Relaxed point defects in PbBi2O4 (C2/m)

Each is one defect in a periodic cell, named by the atoms that it adds and removes. Nearby atoms may have rearranged, and its site needn't be the most stable one. Unless it was free, the lattice is the bulk crystal's, which may come from another functional.

O in place of one Pb atom (Bi18O37Pb8, charge +2), loosely relaxed in r2SCAN+rVV10:
63
Lattice="8.0927 0 7.8072 0.2721 8.4092 -8.082 -0.2721 8.4092 8.082" pbc="T T T"
Pb 2.933 8.305 -5.328
O 1.461 6.622 -4.065
O 1.392 10.134 -4.098
Bi 2.697 5.494 -2.761
O 4.146 6.763 -1.863
O 4.294 9.838 -1.599
O 1.828 7.581 -1.229
O 1.747 10.547 -1.113
O 0.463 8.037 -0.954
Bi 5.406 6.015 -0.175
Pb 2.977 8.938 -0.071
O 4.219 7.42 0.931
O 4.345 10.158 1.117
O 7.038 9.966 1.184
O 1.639 1.403 1.261
O 1.456 15.205 1.317
O 6.865 6.816 1.375
O 1.568 9.763 1.466
O 1.164 6.625 1.599
Bi 2.737 5.478 2.505
Bi 2.808 11.397 2.546
Bi 0.035 2.862 2.576
Pb 5.616 8.523 2.57
Bi -0.048 13.932 2.642
Pb -0.011 8.29 2.769
O 4.03 3.322 3.445
O 6.776 11.646 3.697
O 3.941 6.695 3.835
O 6.729 4.998 3.906
O 3.946 10.228 3.905
O 1.15 11.758 3.878
O 3.919 13.256 3.883
O 1.37 4.745 4.087
Bi 2.484 2.895 5.106
Bi 8.013 2.931 5.16
Bi 5.12 5.515 5.18
Bi 5.26 11.316 5.243
Pb 2.472 8.484 5.255
Bi 7.974 13.813 5.273
O 6.216 6.955 6.299
O 6.678 1.447 6.382
O 1.086 6.652 6.396
O 6.557 9.98 6.444
O 1.188 10.137 6.473
O 6.545 15.194 6.534
O 3.913 9.879 6.602
O 3.61 7.323 6.972
Bi 7.926 6.181 7.624
Bi 5.472 2.535 7.759
Pb 5.32 8.479 7.755
Bi 8.068 10.774 7.803
Pb -0.234 8.363 8.041
Bi 2.603 10.858 8.02
Bi 2.525 5.891 8.062
O 6.502 6.889 9.014
O 6.858 9.498 9.041
O 4.185 9.763 9.284
O 3.884 6.738 9.638
Bi 5.455 11.234 10.347
Bi 5.33 5.427 10.466
O 6.628 6.478 11.837
O 6.583 10.199 11.806
Pb 5.102 8.342 13.164

O in place of one Pb atom (Bi18O37Pb8, charge +4), loosely relaxed in r2SCAN+rVV10:
63
Lattice="8.0927 0 7.8072 0.2721 8.4092 -8.082 -0.2721 8.4092 8.082" pbc="T T T"
Pb 2.914 8.35 -5.274
O 1.768 6.445 -4.25
O 1.576 10.232 -4.134
Bi 2.781 11.317 -2.747
O 0.716 8.12 -2.418
O 4.297 10.022 -1.802
O 4.033 6.864 -1.59
O 1.229 7.345 -1.485
O 1.68 10.251 -1.086
Pb 8.325 8.344 -0.247
Bi 5.669 10.806 -0.24
Bi 5.484 5.968 -0.099
Pb 2.774 8.493 -0.022
O 4.306 9.805 1.028
O 1.473 1.249 1.106
O 4.21 7.077 1.206
O 7.147 9.798 1.233
O 1.278 15.425 1.191
O 1.345 6.86 1.314
O 6.995 6.879 1.327
O 1.497 9.848 1.612
Bi 2.781 5.55 2.549
Bi 2.825 11.267 2.5
Bi 5.573 13.847 2.457
Bi 0.065 2.844 2.587
Pb 5.632 8.411 2.669
Bi -0.008 13.887 2.655
Pb -0.035 8.316 2.77
O 4.045 3.437 3.644
O 6.839 11.702 3.691
O 4.056 6.65 3.933
O 4.027 10.17 3.869
O 6.892 5.052 3.958
O 1.241 5.202 4.049
O 1.283 11.781 3.992
O 4.197 13.309 4.152
Pb 5.32 16.746 5.133
Bi 8.085 2.862 5.159
Pb 2.536 8.426 5.247
Bi 5.318 11.295 5.2
Bi 8.039 13.961 5.222
Bi 5.257 5.527 5.264
Bi 2.513 13.83 5.356
O 6.412 7.037 6.339
O 1.117 9.956 6.507
O 6.625 9.986 6.48
O 6.756 1.244 6.622
O 0.907 7.021 6.565
O 3.916 9.83 6.64
O 6.583 15.401 6.713
O 3.748 7.208 6.955
Bi 7.904 6.095 7.696
Pb 5.398 8.528 7.746
Bi 8.087 10.862 7.819
Bi 2.554 10.784 8.003
Bi 2.468 5.986 8.084
O 6.5 6.953 9.051
O 6.871 9.592 9.062
O 4.127 9.764 9.344
O 3.714 6.639 9.737
Bi 5.369 11.227 10.453
O 6.535 6.577 11.893
O 6.549 10.147 11.892

O in place of one Pb atom (Bi18O37Pb8, charge -2), loosely relaxed in r2SCAN+rVV10:
63
Lattice="8.0927 0 7.8072 0.2721 8.4092 -8.082 -0.2721 8.4092 8.082" pbc="T T T"
O 1.455 6.658 -4.061
O 1.465 10.12 -4.082
Bi 2.727 5.474 -2.756
Bi 2.702 11.281 -2.719
O 4.225 6.718 -1.651
O 4.11 10.072 -1.575
O 1.248 9.93 -1.384
O 1.142 6.927 -1.312
Pb 2.825 8.386 -0.101
Bi 5.463 5.766 -0.048
Bi 0.075 10.983 0.009
Bi 5.582 10.995 -0.014
O 1.568 1.454 1.235
O 4.374 9.71 1.164
O 4.258 6.871 1.256
O 1.442 15.245 1.262
O 6.978 10.031 1.381
O 6.83 6.581 1.541
O 1.431 6.652 1.53
O 1.538 10.132 1.511
Bi 0.121 2.852 2.504
Bi 2.859 5.412 2.52
Bi 2.993 11.41 2.466
Bi 0.156 13.941 2.496
Pb 5.627 8.379 2.556
Pb 0.056 8.419 2.715
O 6.865 11.849 3.711
O 4.077 3.233 3.9
O 1.244 4.85 3.941
O 4.129 10.266 3.878
O 1.483 11.965 3.888
O 4.029 13.502 3.896
O 6.686 4.771 3.966
O 3.982 6.531 3.973
Pb 8.05 8.397 5.103
Bi 8.036 13.787 5.121
Bi 8.09 3.01 5.19
Pb 5.391 0.229 5.26
Bi 5.149 5.338 5.328
Pb 2.452 8.48 5.265
Bi 5.286 11.413 5.26
O 1.12 6.675 6.233
O 6.546 6.65 6.298
O 6.692 10.152 6.285
O 6.485 2.14 6.406
O 1.154 10.102 6.408
O 3.831 10.053 6.592
O 3.613 7.201 6.753
O 6.773 14.943 6.823
O 6.732 16.408 6.88
Bi 8.029 5.844 7.805
Bi 2.396 5.956 7.883
Pb 5.282 8.479 7.892
Bi 2.472 10.932 7.958
O 6.962 9.899 9.129
O 6.866 6.918 9.195
O 3.942 6.794 9.468
O 4.015 10.051 9.476
Bi 5.381 5.574 10.508
Pb 2.478 8.43 10.636
Bi 5.431 11.332 10.552
O 6.72 10.175 11.87
O 6.586 6.674 11.952

O in place of one Pb atom (Bi18O37Pb8, charge -4), loosely relaxed in r2SCAN+rVV10:
63
Lattice="8.0927 0 7.8072 0.2721 8.4092 -8.082 -0.2721 8.4092 8.082" pbc="T T T"
O 1.586 10.18 -4.188
O 1.341 6.546 -4.064
Bi 2.689 5.467 -2.689
Bi 2.712 11.284 -2.697
O 4.112 6.793 -1.692
O 4.116 10.006 -1.652
O 1.228 9.881 -1.463
O 1.215 6.887 -1.404
Bi 5.633 5.937 -0.174
Pb 2.81 8.397 -0.107
Bi 5.624 10.938 -0.114
Bi 0.031 10.965 -0.06
O 0.396 0.253 0.505
O 1.398 0.968 1.147
O 4.355 9.772 1.149
O 4.272 6.876 1.212
O 6.927 6.714 1.438
O 1.612 14.739 1.435
O 1.413 6.717 1.514
O 1.491 10.189 1.471
O 6.903 10.253 1.525
Bi 2.852 5.442 2.474
Pb 5.628 8.412 2.527
Bi 2.941 11.47 2.464
Bi -0.027 13.761 2.572
Pb 2.697 16.468 2.634
Bi 0.073 3.058 2.657
Pb -0.004 8.495 2.719
O 6.714 4.858 3.944
O 4.024 6.558 3.899
O 4.131 10.327 3.857
O 1.394 11.948 3.898
O 6.948 11.99 3.866
O 4.028 13.531 3.874
O 4.104 3.414 3.982
O 1.216 4.924 3.986
Pb 8.09 8.351 5.017
Pb 5.398 0.041 5.212
Pb 2.516 8.45 5.179
Bi 8.009 2.903 5.261
Bi 5.163 5.432 5.328
Bi 5.241 11.424 5.329
Bi 7.985 13.988 5.28
O 6.643 10.088 6.236
O 1.179 6.792 6.345
O 6.605 6.783 6.282
O 1.16 10.032 6.317
O 6.576 1.685 6.454
O 6.585 15.396 6.524
O 3.772 7.131 6.575
O 3.824 10.086 6.562
Bi 2.518 5.872 7.809
Bi 8.039 5.899 7.796
Pb 5.271 8.467 7.881
Bi 2.386 10.797 7.977
O 6.865 9.972 9.145
O 6.824 6.984 9.192
O 3.975 6.784 9.366
O 3.826 10.006 9.615
Bi 5.409 5.564 10.478
Bi 5.314 11.319 10.504
O 6.633 10.196 11.841
O 6.629 6.718 11.869

Bi in place of one O atom (Bi19O35Pb9, charge +1), loosely relaxed in r2SCAN+rVV10:
63
Lattice="8.0927 0 7.8072 0.2721 8.4092 -8.082 -0.2721 8.4092 8.082" pbc="T T T"
O 1.727 6.566 -3.987
O 0.652 9.865 -4.001
Bi 0.116 13.705 -2.651
O 1.289 11.663 -1.786
O 4.058 6.819 -1.72
O 4.001 10.17 -1.677
O 1.099 6.43 -1.326
Bi 5.535 5.942 -0.222
Pb 2.708 8.395 -0.171
Bi 5.451 10.96 -0.234
Bi 0.163 11.246 0.559
O 4.216 7.016 1.069
O 4.239 9.803 1.075
O 6.888 9.977 1.227
O 6.931 6.716 1.325
O 1.557 15.144 1.324
O 1.62 1.486 1.381
O 1.57 10.005 1.527
O 1.457 6.835 1.569
Bi 2.922 5.516 2.441
Pb 5.5 8.438 2.506
Bi 2.932 11.424 2.504
Bi 0.149 13.929 2.515
Pb -0.004 8.39 2.869
O 6.67 12.056 3.603
O 4.22 3.62 3.823
O 4.058 13.418 3.845
O 4.03 6.609 3.896
O 4.075 10.293 3.899
O 1.278 11.844 3.885
O 1.402 4.813 3.975
O 6.764 4.963 4.213
Bi 2.477 2.563 4.828
Pb 7.706 7.033 4.903
Bi 8.052 2.977 5.223
Bi 4.904 5.231 5.321
Pb 2.563 8.552 5.29
Bi 5.118 11.562 5.252
Bi 2.518 13.762 5.451
Bi 7.735 9.96 5.811
O 6.531 1.606 6.516
O 1.112 6.689 6.477
O 1.145 10.076 6.568
O 6.462 15.505 6.617
O 6.455 6.211 6.689
O 3.745 7.146 6.667
O 3.883 10.057 6.654
Pb 8.08 0.045 7.763
Bi 2.581 5.895 7.907
Pb 5.374 8.333 7.903
Bi 8.06 5.688 8.115
Bi 2.584 10.961 8.082
O 6.89 7.03 9.262
O 6.863 9.948 9.329
O 4.002 7.018 9.374
O 4.052 10.076 9.573
Bi 7.979 2.797 10.344
Bi 5.427 5.551 10.541
Bi 5.511 11.371 10.459
Pb 2.564 8.302 10.7
O 6.574 6.663 11.942
O 6.582 10.259 11.952
Pb 5.09 8.4 13.223

Bi in place of one O atom (Bi19O35Pb9, charge +3), loosely relaxed in r2SCAN+rVV10:
63
Lattice="8.0927 0 7.8072 0.2721 8.4092 -8.082 -0.2721 8.4092 8.082" pbc="T T T"
O 1.48 6.491 -3.995
O 1.139 10.436 -3.936
Pb 5.512 8.528 -2.867
Bi 2.61 5.329 -2.576
O 4.092 6.587 -1.765
O 4.041 10.445 -1.642
O 1.269 6.772 -1.33
O 0.393 9.667 -1.165
Bi 5.577 5.908 -0.192
Pb 8.325 8.409 -0.186
Pb 2.868 8.47 -0.24
Bi 5.612 11.129 -0.194
Bi 0.08 5.728 0.086
Bi 0.293 10.879 0.543
O 4.328 7.12 1.04
O 4.42 9.967 1.082
O 1.653 1.376 1.385
O 6.986 6.766 1.377
O 7.112 10.348 1.35
O 1.545 15.217 1.421
O 1.45 6.797 1.454
O 1.659 9.733 1.617
Bi 0.353 3.061 2.267
Bi 3.01 5.638 2.444
Pb 5.632 8.509 2.486
Bi 2.903 11.356 2.481
Bi 0.043 13.833 2.584
Pb 2.838 16.687 2.685
Pb -0.028 8.22 2.806
O 7.234 12.455 3.341
O 3.903 3.366 3.616
O 4.314 6.748 3.801
O 1.161 11.685 3.782
O 6.858 4.942 3.86
O 3.893 10.135 3.872
O 3.951 13.045 3.976
O 1.659 5.386 4.166
Pb 8.035 7.83 5.038
Bi 8.052 2.875 5.166
Bi 2.538 3.252 5.202
Bi 5.215 5.425 5.228
Bi 7.607 11.163 5.162
Pb 2.525 8.234 5.25
Bi 4.637 11.351 5.389
O 6.703 6.505 6.327
O 1.146 10.054 6.531
O 6.515 15.388 6.548
O 6.526 1.596 6.571
O 3.827 6.833 6.607
O 3.808 9.751 6.645
O 1.094 6.903 6.711
Pb 5.365 8.241 7.891
Bi 2.517 5.887 8.027
Bi 2.584 10.81 8.064
O 6.844 6.702 9.209
O 6.901 9.805 9.265
O 3.947 6.921 9.397
O 4.078 9.843 9.479
Bi 5.345 5.512 10.521
Bi 5.417 11.211 10.462
O 6.175 6.91 11.831
O 6.472 10.109 11.962
Bi 7.804 5.874 13.153

Bi in place of one O atom (Bi19O35Pb9, charge +5), loosely relaxed in r2SCAN+rVV10:
63
Lattice="8.0927 0 7.8072 0.2721 8.4092 -8.082 -0.2721 8.4092 8.082" pbc="T T T"
O 1.781 6.46 -4.105
O 1.359 10.388 -4.033
Pb 5.551 8.448 -2.891
Bi 2.71 5.309 -2.576
O 4.174 6.596 -1.744
O 4.281 10.403 -1.744
O 1.294 6.648 -1.371
O 0.351 9.638 -1.093
Pb 2.776 8.422 -0.193
Bi 5.738 10.986 -0.215
Bi 5.559 5.935 -0.139
Pb 8.241 8.292 -0.136
Bi 0.023 5.79 0.132
Bi 0.221 10.931 0.545
O 1.54 1.148 0.955
O 4.272 7.101 1.102
O 4.43 10.042 1.115
O 7.02 7.021 1.245
O 7.296 9.972 1.28
O 1.414 6.879 1.443
O 1.319 15.382 1.354
O 1.617 9.782 1.609
Bi 0.377 2.925 2.202
Bi 2.903 11.348 2.441
Bi 2.947 5.647 2.488
Pb 5.561 8.5 2.557
Bi 0.059 13.897 2.627
Pb 2.773 16.726 2.675
Pb -0.055 8.255 2.823
O 7.237 12.276 3.174
O 4.018 3.614 3.731
O 0.996 11.821 3.661
O 4.248 6.755 3.834
O 3.746 10.099 3.884
O 7.096 5.697 4.036
O 4.082 12.936 4.005
O 1.609 5.384 4.245
Pb 8.079 7.694 4.966
Bi 8.058 2.91 5.083
Bi 7.723 10.986 5.067
Bi 2.625 3.243 5.239
Pb 2.476 8.241 5.179
Bi 5.25 5.557 5.299
Bi 4.727 11.242 5.339
O 1.138 10.102 6.263
O 6.651 6.737 6.518
O 3.753 6.751 6.62
O 3.776 9.681 6.615
O 6.722 1.25 6.723
O 6.624 15.392 6.651
O 0.955 7.127 6.802
Bi 2.516 10.817 7.88
Pb 5.282 8.208 8.015
Bi 2.404 5.932 8.058
O 6.799 6.759 9.305
O 6.814 9.854 9.276
O 3.786 6.821 9.5
O 3.897 10.044 9.563
Bi 5.369 11.237 10.444
Bi 5.398 5.434 10.552
O 6.274 6.736 11.955
O 6.364 10.152 12.006
Bi 7.818 5.796 13.233

Bi in place of one O atom (Bi19O35Pb9, charge -1), loosely relaxed in r2SCAN+rVV10:
63
Lattice="8.0927 0 7.8072 0.2721 8.4092 -8.082 -0.2721 8.4092 8.082" pbc="T T T"
O 0.964 9.968 -4.223
O 1.672 6.619 -4.097
Bi 2.316 11.041 -2.764
Bi 0.231 13.398 -2.759
Bi 0.12 2.966 -2.65
Bi 2.643 5.383 -2.593
O 1.266 6.733 -1.405
O 1.192 9.616 -1.415
O 4.096 10.395 -1.373
O 4.044 6.279 -1.205
Bi 0.036 10.814 -0.084
Bi 0.03 5.716 0.007
Pb 2.882 8.299 -0.043
Bi 5.541 11.137 -0.01
Bi 5.784 5.971 0.514
O 1.415 1.394 1.116
O 6.946 9.882 1.167
O 1.413 15.394 1.152
O 4.31 9.967 1.3
O 1.504 6.646 1.4
O 4.324 7.155 1.521
O 1.528 10.087 1.478
O 7.141 7.013 1.934
Bi -0.063 2.849 2.441
Bi 3.072 5.404 2.428
Bi 2.906 11.392 2.38
Pb 2.666 16.766 2.579
Pb 0.014 8.291 2.731
Bi 0.155 13.879 2.703
Pb 5.525 8.67 2.789
O 6.703 11.855 3.644
O 1.448 4.645 3.717
O 4.459 3.57 3.788
O 3.849 10.324 3.939
O 1.375 11.982 3.853
O 7.024 4.858 3.987
O 4.133 6.466 4.004
O 4.24 14.046 4.222
Pb 5.023 1.228 4.861
Pb 7.975 8.135 5.042
Pb 2.537 8.334 5.211
Bi 5.252 5.213 5.272
Bi 5.208 11.357 5.317
Bi 5.654 15.067 5.66
O 6.635 10.057 6.168
O 6.487 2.069 6.42
O 0.941 6.576 6.438
O 6.623 6.613 6.398
O 1.088 9.814 6.456
O 3.639 6.921 6.65
O 3.793 9.914 6.557
Pb 5.295 8.277 7.825
Bi 2.402 5.851 7.932
Bi 2.492 10.889 7.914
O 6.965 9.652 9.035
O 6.839 6.733 9.159
O 3.912 10.236 9.431
O 3.846 6.821 9.477
Bi 5.57 11.366 10.269
Bi 5.338 5.583 10.443
O 6.527 6.748 11.751
O 6.92 10.176 11.868
Pb 7.764 8.45 15.78

Bi in place of one O atom (Bi19O35Pb9, charge -3), relaxed in r2SCAN+rVV10:
63
Lattice="8.0927 0 7.8072 0.2721 8.4092 -8.082 -0.2721 8.4092 8.082" pbc="T T T"
O 1.63 6.469 -4.289
O 1.544 9.872 -4.246
Bi 0.353 13.069 -2.663
Bi 0.165 3.058 -2.601
O 4.027 7.006 -2.553
Bi 2.878 11.149 -2.646
O 1.353 6.773 -1.516
O 1.249 9.795 -1.274
Pb 2.893 8.364 -0.2
Bi 2.645 14.038 -0.107
Bi 0.09 5.904 0.032
Bi 5.186 5.321 0.721
O 4.467 10.054 1.011
O 1.585 1.398 1.057
O 1.435 7.101 1.142
O 7.221 9.919 1.111
O 1.46 15.503 1.111
O 4.26 7.255 1.412
O 6.878 6.563 1.457
O 1.553 9.894 1.518
Bi 2.94 11.304 2.388
Bi 0.252 2.72 2.504
Pb 5.713 8.521 2.555
Bi 0.071 13.679 2.55
Pb 2.736 16.654 2.586
Bi 2.935 5.888 2.812
Pb 0.032 8.257 2.857
O 0.599 5.176 3.474
O 6.941 11.266 3.749
O 3.924 10.04 3.791
O 1.347 11.854 3.839
O 7.07 4.688 3.884
O 3.78 4.094 4.039
O 4.185 12.952 4.037
O 4.618 6.826 4.085
Pb 5.292 0.942 5.137
Pb 8.086 8.403 5.147
Bi 5.252 11.199 5.134
Pb 2.581 8.273 5.253
Bi 2.423 13.813 5.297
Bi 5.243 5.406 5.481
Bi 5.83 14.956 5.921
O 0.885 6.426 6.378
O 1.102 9.809 6.429
O 6.29 2.469 6.478
O 6.715 6.846 6.54
O 3.787 9.755 6.515
O 6.661 9.836 6.584
O 3.667 6.686 6.674
O 3.735 3.783 7.164
Bi 2.536 10.905 7.809
Bi 8.086 10.798 7.935
Pb -0.221 8.429 7.968
Pb 5.293 8.354 7.981
Bi 5.492 3.069 8.315
O 6.838 6.815 9.306
O 3.958 10.287 9.276
O 6.851 9.837 9.427
O 3.843 6.255 9.565
Bi 5.521 5.558 10.636
Bi 5.396 11.21 10.609
O 5.833 7.224 11.897
O 7.022 10.026 12.19

Bi in place of one O atom (Bi19O35Pb9, charge +2, atomic moments summing to 0.8 μB), loosely relaxed in r2SCAN+rVV10:
63
Lattice="8.0927 0 7.8072 0.2721 8.4092 -8.082 -0.2721 8.4092 8.082" pbc="T T T"
O 1.445 6.54 -4.019
O 1.267 10.438 -4.012
Pb 5.503 8.508 -2.861
Bi 2.571 5.361 -2.58
O 4.073 6.599 -1.752
O 4.03 10.453 -1.595
O 1.251 6.813 -1.305
O 0.368 9.667 -1.152
Bi 5.573 5.909 -0.202
Pb 8.339 8.373 -0.215
Pb 2.856 8.487 -0.217
Bi 5.616 11.121 -0.184
Bi 0.09 5.733 0.111
Bi 0.296 10.901 0.521
O 4.345 7.141 1.032
O 4.42 9.987 1.124
O 1.67 1.307 1.34
O 6.989 6.771 1.367
O 7.132 10.323 1.375
O 1.556 15.167 1.414
O 1.469 6.786 1.484
O 1.638 9.733 1.647
Bi 0.393 3.033 2.242
Bi 3.043 5.607 2.428
Pb 5.633 8.517 2.497
Bi 2.89 11.349 2.508
Bi 0.037 13.835 2.576
Pb 2.847 16.658 2.672
Pb -0.045 8.218 2.819
O 7.323 12.538 3.281
O 3.955 3.391 3.677
O 4.322 6.731 3.792
O 1.155 11.704 3.82
O 6.864 4.966 3.875
O 3.895 10.19 3.927
O 3.903 13.132 3.941
O 1.727 5.315 4.146
Pb 7.992 7.83 5.052
Bi 7.536 11.119 5.058
Bi 8.05 2.876 5.185
Bi 2.504 3.266 5.215
Bi 5.206 5.402 5.232
Pb 2.536 8.233 5.248
Bi 4.517 11.487 5.473
O 6.695 6.475 6.363
O 1.141 10.034 6.509
O 6.516 15.364 6.528
O 6.533 1.575 6.594
O 3.847 6.828 6.582
O 1.121 6.86 6.703
O 3.817 9.708 6.674
Pb 5.368 8.237 7.894
Bi 2.532 5.859 8
Bi 2.595 10.795 8.05
O 6.856 6.712 9.221
O 3.946 6.927 9.35
O 6.902 9.83 9.271
O 4.091 9.863 9.5
Bi 5.325 5.504 10.496
Bi 5.43 11.212 10.479
O 6.063 6.91 11.81
O 6.485 10.108 11.976
Bi 7.802 5.842 13.086

Bi in place of one Pb atom (Bi19O36Pb8, charge +3), loosely relaxed in r2SCAN+rVV10:
63
Lattice="8.0927 0 7.8072 0.2721 8.4092 -8.082 -0.2721 8.4092 8.082" pbc="T T T"
O 1.486 6.604 -4.059
O 1.479 10.172 -4.065
Bi 2.71 5.506 -2.692
Bi 2.748 11.293 -2.74
O 4.072 9.927 -1.674
O 3.97 6.941 -1.59
O 1.317 7.067 -1.209
O 1.405 9.701 -1.234
Bi 5.509 5.928 -0.205
Bi 5.556 10.849 -0.23
Pb 2.772 8.359 -0.056
Bi 0.03 5.898 0.031
Bi 0.1 10.866 0.013
O 4.282 9.673 1.001
O 4.224 7.04 1.086
O 1.518 1.34 1.194
O 1.454 15.363 1.244
O 6.984 6.746 1.285
O 7.041 9.984 1.263
O 1.555 6.924 1.443
O 1.622 9.825 1.442
Bi 2.866 11.252 2.539
Bi 0.053 2.894 2.592
Bi 2.842 5.515 2.572
Pb 5.586 8.39 2.566
Bi 0.026 13.874 2.623
Pb -0.018 8.386 2.78
O 6.845 11.817 3.726
O 6.835 4.96 3.838
O 4.149 10.149 3.839
O 4.023 3.382 3.878
O 4.144 6.626 3.867
O 1.258 5.115 4.027
O 1.282 11.65 3.958
O 4.048 13.458 4.018
Pb 8.111 8.388 5.078
Pb 5.283 16.81 5.103
Bi 8.031 2.846 5.172
Pb 2.542 8.401 5.249
Bi 8.016 13.92 5.2
Bi 5.258 5.468 5.3
Bi 5.287 11.317 5.266
O 6.709 6.72 6.31
O 6.779 10.094 6.285
O 6.563 1.419 6.53
O 0.953 6.888 6.545
O 3.71 6.922 6.631
O 0.993 9.894 6.553
O 3.758 9.948 6.573
O 6.488 15.404 6.585
Pb 5.316 8.398 7.901
Bi 2.479 5.906 8.003
Bi 2.513 10.881 7.999
Bi -0.258 8.396 8.052
O 6.877 6.857 9.23
O 6.94 9.904 9.187
O 3.916 6.758 9.496
O 3.954 10.02 9.49
Bi 5.352 5.491 10.536
Bi 5.369 11.311 10.492
Pb 2.499 8.379 10.724
O 6.541 6.641 11.923
O 6.493 10.153 11.905

Pb in place of one O atom (Bi18O35Pb10, charge +2), loosely relaxed in r2SCAN+rVV10:
63
Lattice="8.0927 0 7.8072 0.2721 8.4092 -8.082 -0.2721 8.4092 8.082" pbc="T T T"
O 1.384 6.529 -3.964
O 1.089 10.477 -3.923
Pb 5.503 8.519 -2.865
Bi 2.593 5.366 -2.573
O 4.084 6.621 -1.749
O 4.043 10.444 -1.584
O 1.263 6.856 -1.286
O 0.484 9.795 -1.179
Bi 5.586 5.924 -0.209
Pb 8.341 8.391 -0.191
Pb 2.872 8.507 -0.203
Bi 5.625 11.125 -0.175
Bi 0.107 5.716 0.079
Bi 0.302 10.915 0.568
O 4.351 7.139 1.035
O 4.427 9.993 1.135
O 1.658 1.305 1.378
O 6.995 6.786 1.366
O 7.124 10.302 1.356
O 1.572 15.139 1.439
O 1.467 6.75 1.5
O 1.64 9.75 1.674
Bi 0.343 3.039 2.296
Bi 3.05 5.591 2.421
Pb 5.638 8.513 2.505
Bi 2.904 11.373 2.522
Bi 0.029 13.829 2.59
Pb 2.873 16.655 2.652
Pb -0.073 8.201 2.795
O 7.25 12.567 3.231
O 3.882 3.263 3.628
O 6.769 4.85 3.781
O 4.324 6.718 3.784
O 1.179 11.744 3.841
O 3.873 10.149 3.918
O 3.929 13.079 3.982
O 1.758 5.297 4.162
Pb 8.032 7.946 5.081
Bi 8.04 2.874 5.193
Bi 2.493 3.227 5.218
Bi 5.205 5.389 5.223
Pb 2.546 8.211 5.232
Pb 7.541 11.368 5.216
Bi 4.58 11.378 5.467
O 6.741 6.439 6.269
O 1.125 10.033 6.509
O 6.544 15.363 6.508
O 6.543 1.586 6.59
O 3.867 6.798 6.557
O 1.147 6.878 6.73
O 3.77 9.669 6.666
Pb 5.371 8.227 7.851
Bi 2.548 5.85 8.005
Bi 2.577 10.769 8.073
O 6.845 6.683 9.166
O 6.901 9.792 9.243
O 3.941 6.965 9.296
O 4.097 9.818 9.453
Bi 5.326 5.51 10.492
Bi 5.415 11.19 10.491
O 6.038 6.959 11.761
O 6.516 10.085 11.963
Bi 7.859 5.933 13.08

Pb in place of one O atom (Bi18O35Pb10, charge +4), loosely relaxed in r2SCAN+rVV10:
63
Lattice="8.0927 0 7.8072 0.2721 8.4092 -8.082 -0.2721 8.4092 8.082" pbc="T T T"
O 1.38 10.26 -4.072
O 1.328 6.73 -3.903
Pb 5.526 8.425 -2.932
Bi 2.595 11.355 -2.682
Bi 2.456 5.624 -2.462
O 4.008 6.869 -1.714
O 4.036 10.04 -1.691
O 1.076 10.023 -1.303
O 1.231 7.163 -1.125
Bi 0.078 5.83 0.099
Pb 2.914 8.472 0.072
Bi 0.257 11.078 0.295
O 7.129 6.064 0.955
O 4.41 6.65 1.08
O 1.549 1.234 1.24
O 4.852 10.127 1.241
O 1.525 15.142 1.466
O 1.469 6.832 1.607
O 1.588 10.092 1.632
Bi 0.908 3.201 2.393
Bi 2.937 5.532 2.492
Pb 5.944 7.286 2.549
Bi 2.856 11.555 2.6
Pb -0.037 8.419 2.748
Bi 0.217 13.716 2.707
Pb 2.807 16.683 2.667
Pb 6.356 10.316 3.04
O 6.623 5.307 3.58
O 3.86 3.299 3.766
O 4.105 6.654 3.896
O 4.092 10.377 3.856
O 1.207 4.863 3.995
O 1.295 11.785 4.091
O 3.78 13.318 4.156
O 6.478 11.946 4.828
Pb 2.434 8.217 5.237
Pb 8.08 8.322 5.24
Bi 7.943 13.856 5.226
Bi 7.986 2.796 5.269
Bi 5.202 5.391 5.337
Bi 4.519 11.689 5.479
O 6.741 6.497 6.317
O 6.482 15.318 6.434
O 3.786 6.711 6.55
O 0.947 9.859 6.474
O 6.551 1.561 6.649
O 3.655 9.595 6.583
O 1.039 6.86 6.699
Bi 5.142 2.741 7.625
Bi 5.235 14.106 7.614
Pb 5.296 8.277 7.835
Bi 2.492 10.691 7.94
Pb 8.006 16.604 7.858
Bi 2.484 5.831 8.017
O 6.905 9.884 8.952
O 6.797 6.79 9.194
O 3.976 6.834 9.342
O 4.004 9.86 9.434
O 6.926 3.62 9.809
Bi 5.489 5.53 10.422
Bi 5.259 11.256 10.491
O 6.633 6.603 11.861
O 6.493 10.169 11.894

Pb in place of one O atom (Bi18O35Pb10, charge -2), loosely relaxed in r2SCAN+rVV10:
63
Lattice="8.0927 0 7.8072 0.2721 8.4092 -8.082 -0.2721 8.4092 8.082" pbc="T T T"
O 1.531 6.552 -4.138
O 0.796 9.965 -4.023
Bi 0.141 13.718 -2.683
Bi 2.566 5.484 -2.544
O 4.101 10.23 -1.676
O 1.96 12.372 -1.745
O 3.985 6.79 -1.626
O 1.014 6.9 -1.351
Bi 5.569 11.032 -0.293
Bi 5.499 5.99 -0.114
Pb 2.604 8.579 0.049
Bi 0.419 11.271 0.005
Bi 0.024 5.698 0.116
O 4.259 7.283 1.071
O 4.277 10.13 1.106
O 6.944 10.056 1.251
O 1.555 15.061 1.3
O 1.682 1.228 1.383
O 1.444 6.792 1.412
O 6.944 6.805 1.401
O 2.023 9.297 2.319
Bi 2.961 5.543 2.392
Bi 0.066 13.803 2.401
Bi 0.08 2.831 2.466
Pb 5.425 8.652 2.517
Bi 5.607 13.803 2.525
Bi 2.684 11.244 2.559
Pb 2.803 16.514 2.698
Pb -0.018 8.344 2.804
O 4.219 3.687 3.647
O 7.033 12.004 3.677
O 1.399 4.903 3.764
O 4.02 6.664 3.876
O 6.823 5.164 4.036
O 1.059 11.823 3.969
O 3.885 10.392 4.095
O 3.959 13.375 4.052
Pb 7.654 7.277 4.778
Bi 2.586 2.677 4.868
Bi 4.983 5.262 5.227
Pb 5.319 16.688 5.172
Bi 7.981 2.941 5.261
Pb 2.539 8.452 5.291
Pb 7.114 10.28 5.294
Bi 4.527 11.717 5.622
O 6.538 1.436 6.537
O 1.105 6.763 6.539
O 6.487 6.285 6.556
O 3.802 6.962 6.64
O 1.107 10.148 6.559
O 6.482 15.33 6.602
O 3.83 9.808 6.806
Bi 2.527 5.729 7.842
Pb 8.078 16.743 7.795
Pb 5.379 8.156 7.987
Bi 2.586 10.829 8.184
O 7.167 9.972 9.164
O 6.849 6.647 9.281
O 4.05 6.873 9.518
O 4.166 9.982 9.603
Bi 5.693 11.252 10.297
O 6.545 10.189 11.943
O 6.358 6.571 11.983
